Relaxed structures from a DFT study of In on Si's site at the perfect screw dislocation in Si (Fd-3m)

They can include metastable forms and reference structures, such as a clean host or a free molecule. Learned potentials proposed many of the starting structures, and made any amorphous part.

The defect in the dipole's cell (InSi575, charge -1), relaxed in r2SCAN:
576
Lattice="20.3435 -18.8596 1.9249 19.8426 18.8596 -1.9245 0 0 15.3992" pbc="T T T"
Si 28.89 9.816 -0.953
Si 13.284 8.967 -0.688
Si 26.653 9.081 -0.733
Si 13.281 6.612 -0.625
Si 24.412 13.01 -0.572
Si 17.764 5.876 -0.459
Si 24.437 5.929 -0.53
Si 19.973 9.04 -0.49
Si 15.504 9.773 -0.55
Si 22.195 9.845 -0.532
Si 15.502 12.131 -0.516
Si 22.189 12.203 -0.481
Si 19.982 6.683 -0.448
Si 17.722 12.934 -0.441
Si 17.792 3.522 -0.32
Si 17.705 15.289 -0.309
Si 19.915 16.104 -0.287
Si 13.57 -0.452 0.048
Si 15.735 0.363 -0.03
Si 39.056 0.383 0.016
Si 19.849 18.456 -0.039
Si 5.597 0.442 0.082
Si 28.789 0.517 0.322
Si 13.503 -2.811 0.358
Si 5.488 2.787 0.358
Si 34.521 3.466 0.395
Si 26.786 -2.71 0.477
Si 32.302 2.641 0.524
Si 11.319 -3.702 0.643
Si 7.719 3.512 0.607
Si 11.306 -6.02 0.718
Si 7.712 5.887 0.701
Si 29.142 -6.667 0.828
Si 30.015 6.67 0.85
Si 30.022 9.028 0.923
Si 9.055 -6.686 1.045
Si 9.926 6.659 1.047
Si 9.926 9.024 0.966
Si 31.373 -5.925 1.152
Si 31.401 -3.583 1.151
Si 27.743 3.701 1.24
Si 27.758 6.016 1.166
Si 12.162 9.772 1.192
Si 25.546 9.851 1.243
Si 12.204 2.679 1.349
Si 14.41 5.844 1.346
Si 25.545 12.215 1.303
Si 6.764 -2.664 1.38
Si 16.633 6.646 1.44
Si 23.324 6.708 1.407
Si 16.625 9.002 1.392
Si 23.318 9.065 1.376
Si 18.847 9.807 1.434
Si 14.379 12.915 1.398
Si 4.546 -3.486 1.503
Si 33.595 -2.819 1.512
Si 25.564 2.797 1.528
Si 14.426 3.486 1.492
Si 21.105 5.903 1.484
Si 18.838 12.162 1.478
Si 21.056 12.968 1.468
Si 10.285 -0.549 1.602
Si 18.916 2.735 1.638
Si 21.128 3.547 1.616
Si 21.031 15.322 1.608
Si 33.449 -0.474 1.841
Si 25.5 0.439 1.842
Si 23.335 -0.381 1.913
Si 2.196 0.416 1.909
Si 12.404 0.355 1.882
Si 18.988 0.384 1.903
Si 35.68 0.35 1.924
Si 16.781 -0.432 1.953
Si 6.676 -0.339 2.028
Si 19.157 -16.125 2.183
Si 21.367 -15.31 2.203
Si 21.275 -3.539 2.203
Si 16.829 -2.785 2.183
Si 23.485 -2.725 2.244
Si 21.344 -12.957 2.332
Si 19.088 -6.702 2.335
Si 21.306 -5.894 2.344
Si 14.618 -3.589 2.288
Si 35.656 2.7 2.269
Si 4.362 3.576 2.285
Si 16.88 -12.223 2.374
Si 23.561 -12.157 2.406
Si 16.874 -9.864 2.423
Si 23.556 -9.803 2.436
Si 19.096 -9.059 2.379
Si 14.631 -5.944 2.418
Si 14.657 -13.029 2.467
Si 25.774 -6.653 2.503
Si 27.88 -3.522 2.465
Si 10.154 -2.773 2.511
Si 12.413 -9.09 2.623
Si 25.77 -9 2.574
Si 12.416 -6.742 2.63
Si 31.151 3.479 2.571
Si 27.989 -5.863 2.672
Si 8.814 2.869 2.654
Si 31.152 5.844 2.699
Si 8.71 0.563 2.931
Si 28.794 0.598 2.861
Si 28.893 9.827 2.903
Si 7.935 -5.867 3.037
Si 11.059 5.853 3.04
Si 32.503 -6.736 3.11
Si 28.886 2.899 3.084
Si 26.662 9.073 3.147
Si 7.947 -3.498 3.155
In 30.217 -2.716 3.208
Si 11.062 3.486 3.181
Si 13.285 6.636 3.229
Si 26.663 6.716 3.16
Si 13.277 8.998 3.166
Si 24.439 5.931 3.33
Si 15.504 9.782 3.301
Si 22.192 9.838 3.315
Si 15.497 12.138 3.334
Si 24.409 13 3.267
Si 17.757 5.868 3.388
Si 19.977 6.676 3.398
Si 19.971 9.033 3.357
Si 22.187 12.195 3.365
Si 17.717 12.941 3.411
Si 34.706 -3.589 3.453
Si 3.396 -2.718 3.485
Si 15.565 2.696 3.473
Si 17.781 3.512 3.525
Si 24.457 3.577 3.455
Si 17.696 15.298 3.544
Si 36.921 -2.788 3.555
Si 22.246 2.766 3.562
Si 19.907 16.108 3.566
Si 26.762 -0.343 3.711
Si 3.242 -0.377 3.823
Si 36.868 -0.433 3.793
Si 15.605 0.354 3.828
Si 22.292 0.415 3.829
Si 39.076 0.383 3.84
Si 19.831 18.458 3.834
Si 13.38 -0.46 3.929
Si 20.102 -0.403 3.856
Si 5.407 0.437 3.9
Si 32.495 0.387 3.899
Si 22.496 -16.093 4.102
Si 18.03 -15.348 4.141
Si 17.949 -3.57 4.122
Si 20.158 -2.755 4.099
Si 24.62 -3.478 4.245
Si 13.489 -2.804 4.207
Si 5.474 2.796 4.21
Si 18.007 -12.99 4.278
Si 24.69 -12.93 4.334
Si 20.227 -12.181 4.267
Si 20.221 -9.823 4.307
Si 22.442 -9.017 4.347
Si 15.755 -6.727 4.331
Si 22.439 -6.657 4.294
Si 17.972 -5.925 4.254
Si 26.84 -2.677 4.318
Si 30.359 -0.381 4.289
Si 34.537 3.512 4.253
Si 13.539 -12.242 4.438
Si 15.757 -9.083 4.364
Si 24.66 -5.845 4.384
Si 32.328 2.706 4.401
Si 26.913 -12.146 4.504
Si 13.539 -9.889 4.501
Si 26.914 -9.79 4.514
Si 11.258 -3.527 4.457
Si 7.659 3.686 4.493
Si 11.265 -5.902 4.554
Si 7.672 6.005 4.566
Si 29.149 -6.66 4.67
Si 30.02 6.649 4.692
Si 29.142 -9.023 4.756
Si 9.932 9.031 4.814
Si 30.019 9.012 4.767
Si 9.051 -6.669 4.903
Si 9.923 6.673 4.891
Si 31.412 -6.024 5.043
Si 27.803 5.886 5.041
Si 27.81 3.514 5.141
Si 12.168 9.76 5.081
Si 25.531 9.873 5.09
Si 31.501 -3.722 5.197
Si 6.773 -2.696 5.2
Si 12.214 2.649 5.226
Si 14.41 5.83 5.192
Si 16.627 8.999 5.239
Si 23.313 9.066 5.226
Si 25.531 12.226 5.156
Si 4.552 -3.503 5.34
Si 14.434 3.468 5.344
Si 21.097 5.906 5.332
Si 16.632 6.64 5.29
Si 23.315 6.709 5.258
Si 18.85 9.805 5.282
Si 18.844 12.163 5.324
Si 14.384 12.912 5.259
Si 21.064 12.972 5.315
Si 33.644 -2.816 5.423
Si 25.579 2.783 5.382
Si 8.691 0.532 5.452
Si 18.907 2.735 5.483
Si 21.119 3.551 5.462
Si 21.042 15.329 5.452
Si 33.661 -0.451 5.717
Si 6.572 -0.372 5.732
Si 18.967 0.384 5.728
Si 25.688 0.437 5.657
Si 16.778 -0.437 5.755
Si 23.461 -0.374 5.76
Si 2.195 0.415 5.808
Si 35.825 0.363 5.781
Si 12.3 0.323 5.875
Si 19.165 -16.125 6.028
Si 21.377 -15.314 6.048
Si 16.822 -2.787 6.023
Si 14.612 -3.595 6.133
Si 21.276 -3.529 6.063
Si 23.486 -2.717 6.112
Si 35.678 2.706 6.11
Si 4.359 3.576 6.14
Si 21.355 -12.957 6.18
Si 16.891 -12.201 6.227
Si 19.102 -9.046 6.232
Si 19.094 -6.692 6.189
Si 21.312 -5.885 6.196
Si 14.673 -12.998 6.327
Si 23.574 -12.152 6.255
Si 16.882 -9.848 6.276
Si 23.569 -9.795 6.285
Si 25.792 -6.645 6.346
Si 14.63 -5.95 6.259
Si 12.407 -9.091 6.445
Si 25.796 -9.009 6.415
Si 12.407 -6.734 6.431
Si 28.027 -3.491 6.366
Si 8.822 2.754 6.36
Si 31.132 3.48 6.442
Si 28.018 -5.856 6.53
Si 10.163 -2.883 6.503
Si 31.137 5.848 6.56
Si 30.369 -0.553 6.73
Si 28.89 9.813 6.746
Si 10.267 -0.578 6.78
Si 7.918 -5.863 6.895
Si 30.275 -2.875 6.948
Si 11.043 5.846 6.882
Si 32.508 -6.753 7.014
Si 7.917 -3.498 7.033
Si 11.03 3.479 7.002
Si 26.652 6.728 6.964
Si 13.291 8.949 7.016
Si 26.655 9.075 6.97
Si 28.92 2.754 7.084
Si 13.284 6.598 7.079
Si 24.413 13.009 7.127
Si 17.764 5.875 7.239
Si 24.438 5.925 7.171
Si 19.975 9.039 7.208
Si 15.507 9.769 7.152
Si 22.196 9.845 7.167
Si 15.506 12.128 7.184
Si 22.19 12.203 7.218
Si 34.75 -3.591 7.331
Si 3.416 -2.72 7.326
Si 15.582 2.702 7.33
Si 24.45 3.57 7.299
Si 19.983 6.682 7.251
Si 17.725 12.932 7.26
Si 36.948 -2.783 7.432
Si 22.237 2.766 7.403
Si 17.791 3.521 7.379
Si 17.722 15.288 7.401
Si 19.926 16.105 7.417
Si 32.408 0.33 7.603
Si 22.285 0.413 7.632
Si 13.569 -0.453 7.747
Si 3.372 -0.376 7.681
Si 20.078 -0.403 7.683
Si 26.669 -0.372 7.705
Si 36.878 -0.432 7.692
Si 15.734 0.361 7.668
Si 39.065 0.388 7.715
Si 19.854 18.457 7.661
Si 5.596 0.442 7.78
Si 20.143 -2.754 7.948
Si 22.49 -16.09 7.962
Si 18.044 -15.337 7.988
Si 17.934 -3.565 7.972
Si 28.78 0.541 8.03
Si 18.017 -12.982 8.125
Si 20.234 -12.177 8.113
Si 22.44 -6.661 8.143
Si 17.964 -5.921 8.103
Si 24.646 -3.502 8.081
Si 13.5 -2.812 8.056
Si 5.487 2.786 8.057
Si 34.53 3.475 8.095
Si 24.692 -12.928 8.193
Si 20.226 -9.822 8.154
Si 15.752 -9.081 8.216
Si 22.446 -9.017 8.194
Si 15.745 -6.725 8.182
Si 24.662 -5.86 8.231
Si 26.874 -2.7 8.205
Si 32.312 2.655 8.226
Si 13.527 -12.228 8.291
Si 11.317 -3.703 8.342
Si 7.719 3.51 8.306
Si 26.907 -12.125 8.401
Si 13.524 -9.865 8.351
Si 26.912 -9.774 8.391
Si 11.306 -6.022 8.418
Si 7.712 5.885 8.4
Si 29.149 -6.663 8.525
Si 29.148 -9.028 8.61
Si 30.015 6.669 8.55
Si 30.021 9.027 8.623
Si 9.054 -6.687 8.744
Si 9.927 6.654 8.746
Si 9.928 9.018 8.664
Si 31.365 -5.894 8.88
Si 27.753 3.686 8.95
Si 27.762 6.005 8.875
Si 12.165 9.757 8.888
Si 25.546 9.85 8.943
Si 31.351 -3.512 8.981
Si 12.204 2.677 9.048
Si 14.415 5.832 9.046
Si 25.545 12.215 9.003
Si 6.766 -2.664 9.078
Si 16.634 6.642 9.14
Si 23.324 6.708 9.106
Si 16.629 8.999 9.091
Si 23.318 9.065 9.075
Si 18.85 9.804 9.134
Si 14.381 12.911 9.096
Si 4.549 -3.487 9.2
Si 33.59 -2.803 9.239
Si 25.567 2.792 9.229
Si 14.428 3.478 9.192
Si 21.104 5.903 9.183
Si 18.842 12.159 9.178
Si 21.06 12.968 9.167
Si 10.285 -0.55 9.301
Si 18.914 2.736 9.338
Si 21.126 3.547 9.315
Si 21.044 15.322 9.308
Si 33.487 -0.459 9.537
Si 25.5 0.432 9.538
Si 23.334 -0.381 9.614
Si 2.199 0.418 9.609
Si 12.404 0.353 9.581
Si 18.985 0.385 9.602
Si 35.708 0.359 9.624
Si 16.779 -0.432 9.652
Si 6.676 -0.339 9.727
Si 19.161 -16.12 9.884
Si 21.371 -15.304 9.903
Si 21.276 -3.539 9.9
Si 16.82 -2.785 9.881
Si 23.489 -2.725 9.942
Si 21.351 -12.949 10.032
Si 19.088 -6.7 10.034
Si 21.306 -5.894 10.042
Si 14.611 -3.59 9.988
Si 35.658 2.704 9.97
Si 4.363 3.576 9.984
Si 16.884 -12.218 10.074
Si 23.569 -12.146 10.106
Si 16.876 -9.861 10.123
Si 23.569 -9.788 10.136
Si 19.098 -9.056 10.079
Si 14.629 -5.944 10.118
Si 14.661 -13.023 10.167
Si 25.792 -6.624 10.204
Si 10.154 -2.774 10.21
Si 12.412 -9.091 10.324
Si 25.788 -8.98 10.272
Si 12.415 -6.743 10.33
Si 28.04 -3.49 10.26
Si 31.153 3.482 10.268
Si 28.03 -5.859 10.389
Si 8.814 2.868 10.352
Si 31.151 5.846 10.401
Si 28.793 0.567 10.531
Si 8.71 0.562 10.63
Si 28.892 9.828 10.603
Si 7.935 -5.867 10.736
Si 11.06 5.849 10.74
Si 32.509 -6.751 10.801
Si 28.903 2.872 10.797
Si 26.662 9.073 10.848
Si 7.947 -3.498 10.855
Si 30.249 -2.765 10.913
Si 11.062 3.483 10.88
Si 13.288 6.625 10.925
Si 26.662 6.715 10.861
Si 13.284 8.983 10.857
Si 24.439 5.931 11.029
Si 15.507 9.778 10.999
Si 22.193 9.838 11.015
Si 15.5 12.135 11.033
Si 24.409 13.001 10.966
Si 17.758 5.868 11.088
Si 19.977 6.676 11.098
Si 19.972 9.033 11.057
Si 22.189 12.196 11.065
Si 17.72 12.939 11.109
Si 34.716 -3.591 11.156
Si 3.405 -2.717 11.183
Si 15.565 2.695 11.175
Si 17.78 3.512 11.225
Si 24.456 3.576 11.153
Si 17.712 15.296 11.238
Si 36.931 -2.787 11.257
Si 22.244 2.767 11.261
Si 19.918 16.108 11.262
Si 26.758 -0.34 11.418
Si 3.243 -0.377 11.523
Si 36.879 -0.434 11.496
Si 15.605 0.354 11.529
Si 22.289 0.417 11.527
Si 39.084 0.383 11.542
Si 19.833 18.457 11.536
Si 13.379 -0.459 11.629
Si 20.098 -0.402 11.554
Si 5.408 0.437 11.599
Si 32.496 0.352 11.577
Si 22.497 -16.092 11.802
Si 18.033 -15.345 11.842
Si 17.941 -3.571 11.817
Si 20.148 -2.756 11.789
Si 30.373 -0.55 11.848
Si 24.631 -3.487 11.928
Si 13.486 -2.804 11.907
Si 5.474 2.795 11.909
Si 18.008 -12.988 11.978
Si 24.69 -12.93 12.033
Si 20.228 -12.18 11.967
Si 20.221 -9.823 12.006
Si 22.444 -9.017 12.046
Si 15.753 -6.728 12.03
Si 22.437 -6.658 11.992
Si 17.969 -5.926 11.952
Si 26.854 -2.671 12.041
Si 34.518 3.484 11.957
Si 13.538 -12.244 12.138
Si 15.756 -9.085 12.064
Si 24.659 -5.85 12.085
Si 32.295 2.677 12.102
Si 26.912 -12.148 12.203
Si 13.538 -9.89 12.202
Si 26.912 -9.793 12.214
Si 11.256 -3.527 12.158
Si 7.659 3.685 12.192
Si 11.265 -5.902 12.255
Si 7.671 6.004 12.266
Si 29.147 -6.683 12.381
Si 30.018 6.651 12.393
Si 29.142 -9.042 12.459
Si 9.93 9.025 12.517
Si 30.019 9.014 12.467
Si 9.05 -6.669 12.603
Si 9.923 6.668 12.591
Si 31.402 -6.027 12.711
Si 27.802 5.885 12.741
Si 31.411 -3.705 12.755
Si 27.811 3.509 12.844
Si 12.168 9.758 12.755
Si 25.53 9.877 12.788
Si 6.775 -2.695 12.901
Si 12.214 2.65 12.926
Si 14.41 5.832 12.894
Si 16.627 8.999 12.94
Si 23.313 9.067 12.926
Si 25.53 12.229 12.855
Si 4.555 -3.502 13.041
Si 14.434 3.469 13.046
Si 21.097 5.907 13.032
Si 16.632 6.64 12.99
Si 23.314 6.71 12.957
Si 18.85 9.805 12.982
Si 18.844 12.163 13.024
Si 14.383 12.912 12.953
Si 21.064 12.971 13.014
Si 33.599 -2.819 13.087
Si 25.577 2.787 13.081
Si 8.691 0.533 13.152
Si 18.907 2.736 13.183
Si 21.118 3.552 13.162
Si 21.043 15.328 13.153
Si 33.657 -0.461 13.41
Si 6.573 -0.371 13.433
Si 18.967 0.384 13.428
Si 25.683 0.444 13.364
Si 16.777 -0.436 13.456
Si 23.456 -0.373 13.456
Si 2.196 0.415 13.509
Si 35.824 0.355 13.478
Si 12.301 0.324 13.576
Si 19.166 -16.126 13.729
Si 21.378 -15.315 13.749
Si 21.264 -3.534 13.744
Si 16.822 -2.787 13.722
Si 14.612 -3.595 13.832
Si 23.47 -2.719 13.784
Si 35.673 2.697 13.813
Si 4.359 3.573 13.839
Si 21.354 -12.959 13.88
Si 16.881 -12.215 13.927
Si 19.096 -9.054 13.931
Si 19.088 -6.697 13.887
Si 21.306 -5.89 13.893
Si 14.66 -13.018 14.027
Si 23.573 -12.155 13.955
Si 16.876 -9.858 13.975
Si 23.565 -9.799 13.985
Si 25.783 -6.654 14.048
Si 14.63 -5.95 13.959
Si 12.406 -9.091 14.146
Si 25.792 -9.016 14.116
Si 12.407 -6.733 14.132
Si 28 -3.502 14.083
Si 8.823 2.756 14.06
Si 31.12 3.475 14.146
Si 28.008 -5.869 14.232
Si 10.164 -2.882 14.204
Si 31.133 5.846 14.259
Si 30.356 -0.591 14.372
Si 10.267 -0.577 14.48
Si 7.918 -5.862 14.595
Si 30.263 -2.906 14.584
Si 11.043 5.849 14.584
Si 32.511 -6.757 14.69
Si 7.918 -3.497 14.735
Si 11.03 3.481 14.703
Si 26.649 6.736 14.658
Si 28.912 2.742 14.79
Si 34.738 -3.591 15.002
Si 3.417 -2.719 15.027
Si 15.582 2.705 15.032
Si 24.449 3.574 14.999
Si 36.942 -2.786 15.104
Si 22.237 2.767 15.101
Si 32.387 0.31 15.284
Si 22.285 0.414 15.333
Si 3.372 -0.376 15.382
Si 20.079 -0.403 15.382
Si 26.66 -0.371 15.407
Si 36.866 -0.438 15.394
Si 20.149 -2.754 15.643
Si 22.49 -16.092 15.662
Si 18.039 -15.343 15.687
Si 17.939 -3.566 15.669
Si 18.012 -12.989 15.825
Si 20.229 -12.183 15.812
Si 22.43 -6.669 15.841
Si 17.964 -5.923 15.803
Si 24.589 -3.513 15.752
Si 24.69 -12.931 15.893
Si 20.22 -9.828 15.853
Si 15.75 -9.084 15.915
Si 22.439 -9.025 15.894
Si 15.745 -6.727 15.882
Si 24.649 -5.87 15.93
Si 13.523 -12.234 15.991
Si 13.523 -9.869 16.05
Si 26.905 -12.129 16.101
Si 26.907 -9.779 16.093
Si 29.143 -9.03 16.31
